Relaxed structures from a DFT study of Pt on Rh's site at the coherent twin boundary on (111) in Rh (Fm-3m)

They can include metastable forms and reference structures, such as a clean host or a free molecule. Learned potentials proposed many of the starting structures, and made any amorphous part.

A guest at one site (PtRh191), relaxed in r2SCAN:
192
Lattice="8.0634 -4.6554 0 0 9.3109 0 0 0 35.1183" pbc="T T T"
Rh 4.032 -2.328 -0.002
Rh 6.711 -2.313 -0.002
Pt 0 0 -0.002
Rh 2.705 0 -0.002
Rh 5.376 0 -0.002
Rh 1.352 2.342 -0.002
Rh 4.032 2.328 -0.002
Rh 6.711 2.313 -0.002
Rh 0 4.655 -0.002
Rh 2.688 4.655 -0.002
Rh 5.359 4.655 -0.002
Rh 1.352 6.969 -0.002
Rh 5.375 -3.104 2.196
Rh 1.353 -0.781 2.21
Rh 4.034 -0.777 2.197
Rh 6.719 -0.774 2.197
Rh 0 1.562 2.21
Rh 2.688 1.552 2.196
Rh 5.374 1.551 2.197
Rh 1.344 3.882 2.197
Rh 4.03 3.878 2.197
Rh 6.711 3.874 2.21
Rh 0 6.207 2.196
Rh 2.69 6.206 2.197
Rh 6.719 -3.879 4.396
Rh 2.687 -1.551 4.392
Rh 5.376 -1.551 4.393
Rh 1.345 0.776 4.396
Rh 4.032 0.776 4.393
Rh 6.719 0.776 4.393
Rh 0 3.103 4.392
Rh 2.688 3.104 4.393
Rh 5.376 3.104 4.392
Rh 1.344 5.431 4.393
Rh 4.031 5.431 4.393
Rh 0 7.758 4.396
Rh 4.031 -2.327 6.579
Rh 6.719 -2.327 6.581
Rh 0 0 6.582
Rh 2.688 0 6.581
Rh 5.376 0 6.58
Rh 1.344 2.328 6.581
Rh 4.032 2.328 6.579
Rh 6.719 2.327 6.581
Rh 0 4.655 6.579
Rh 2.688 4.655 6.58
Rh 5.375 4.656 6.581
Rh 1.344 6.983 6.581
Rh 5.376 -3.104 8.781
Rh 1.344 -0.776 8.78
Rh 4.032 -0.776 8.78
Rh 6.72 -0.776 8.78
Rh 0 1.552 8.78
Rh 2.687 1.552 8.781
Rh 5.375 1.552 8.78
Rh 1.344 3.88 8.78
Rh 4.031 3.879 8.78
Rh 6.719 3.879 8.78
Rh 0 6.208 8.781
Rh 2.688 6.207 8.78
Rh 4.032 -2.328 10.979
Rh 6.72 -2.328 10.98
Rh 0 0 10.98
Rh 2.688 0 10.98
Rh 5.376 0 10.979
Rh 1.344 2.328 10.98
Rh 4.032 2.328 10.979
Rh 6.719 2.328 10.98
Rh 0 4.656 10.979
Rh 2.688 4.655 10.979
Rh 5.376 4.655 10.98
Rh 1.344 6.983 10.98
Rh 6.72 -3.88 13.166
Rh 2.688 -1.552 13.166
Rh 5.376 -1.552 13.166
Rh 1.344 0.776 13.166
Rh 4.032 0.776 13.166
Rh 6.72 0.776 13.166
Rh 0 3.104 13.166
Rh 2.688 3.104 13.166
Rh 5.376 3.104 13.166
Rh 1.344 5.431 13.166
Rh 4.032 5.431 13.166
Rh 0 7.759 13.166
Rh 5.376 -3.104 15.362
Rh 1.344 -0.776 15.362
Rh 4.032 -0.776 15.362
Rh 6.72 -0.776 15.362
Rh 0 1.552 15.362
Rh 2.688 1.552 15.362
Rh 5.376 1.552 15.362
Rh 1.344 3.88 15.362
Rh 4.032 3.88 15.362
Rh 6.72 3.88 15.362
Rh 0 6.207 15.362
Rh 2.688 6.207 15.362
Rh 4.032 -2.328 17.557
Rh 6.72 -2.328 17.557
Rh 0 0 17.557
Rh 2.688 0 17.557
Rh 5.376 0 17.557
Rh 1.344 2.328 17.557
Rh 4.032 2.328 17.557
Rh 6.72 2.328 17.557
Rh 0 4.655 17.557
Rh 2.688 4.655 17.557
Rh 5.376 4.655 17.557
Rh 1.344 6.983 17.557
Rh 6.72 -3.88 19.752
Rh 2.688 -1.552 19.752
Rh 5.376 -1.552 19.752
Rh 1.344 0.776 19.752
Rh 4.032 0.776 19.752
Rh 6.72 0.776 19.752
Rh 0 3.104 19.752
Rh 2.688 3.104 19.752
Rh 5.376 3.104 19.752
Rh 1.344 5.431 19.752
Rh 4.032 5.431 19.752
Rh 0 7.759 19.752
Rh 5.376 -3.104 21.948
Rh 1.344 -0.776 21.947
Rh 4.032 -0.776 21.947
Rh 6.72 -0.776 21.947
Rh 0 1.552 21.947
Rh 2.688 1.552 21.948
Rh 5.376 1.552 21.947
Rh 1.344 3.88 21.947
Rh 4.032 3.88 21.947
Rh 6.72 3.88 21.947
Rh 0 6.207 21.948
Rh 2.688 6.207 21.947
Rh 4.032 -2.328 24.134
Rh 6.719 -2.328 24.134
Rh 0 0 24.134
Rh 2.688 0 24.134
Rh 5.376 0 24.134
Rh 1.344 2.328 24.134
Rh 4.032 2.328 24.134
Rh 6.72 2.328 24.134
Rh 0 4.655 24.134
Rh 2.688 4.655 24.134
Rh 5.376 4.656 24.134
Rh 1.344 6.983 24.134
Rh 6.719 -3.879 26.334
Rh 2.687 -1.552 26.333
Rh 5.375 -1.552 26.334
Rh 1.344 0.776 26.334
Rh 4.032 0.776 26.334
Rh 6.72 0.776 26.334
Rh 0 3.103 26.333
Rh 2.688 3.104 26.334
Rh 5.376 3.104 26.333
Rh 1.344 5.431 26.334
Rh 4.031 5.432 26.334
Rh 0 7.759 26.334
Rh 4.032 -2.328 28.535
Rh 6.719 -2.327 28.533
Rh 0 0 28.532
Rh 2.688 0 28.533
Rh 5.376 0 28.533
Rh 1.344 2.328 28.533
Rh 4.031 2.327 28.535
Rh 6.719 2.327 28.533
Rh 0 4.656 28.535
Rh 2.688 4.655 28.533
Rh 5.375 4.655 28.533
Rh 1.344 6.983 28.533
Rh 5.376 -3.104 30.722
Rh 1.345 -0.776 30.718
Rh 4.032 -0.776 30.72
Rh 6.719 -0.776 30.72
Rh 0 1.553 30.718
Rh 2.687 1.551 30.722
Rh 5.376 1.551 30.72
Rh 1.344 3.88 30.72
Rh 4.031 3.88 30.72
Rh 6.719 3.879 30.718
Rh 0 6.208 30.722
Rh 2.688 6.207 30.72
Rh 6.711 -3.874 32.903
Rh 2.688 -1.552 32.917
Rh 5.374 -1.551 32.917
Rh 1.353 0.781 32.903
Rh 4.034 0.777 32.917
Rh 6.719 0.774 32.917
Rh 0 3.104 32.917
Rh 2.69 3.105 32.917
Rh 5.375 3.104 32.917
Rh 1.344 5.429 32.917
Rh 4.03 5.432 32.917
Rh 0 7.749 32.903
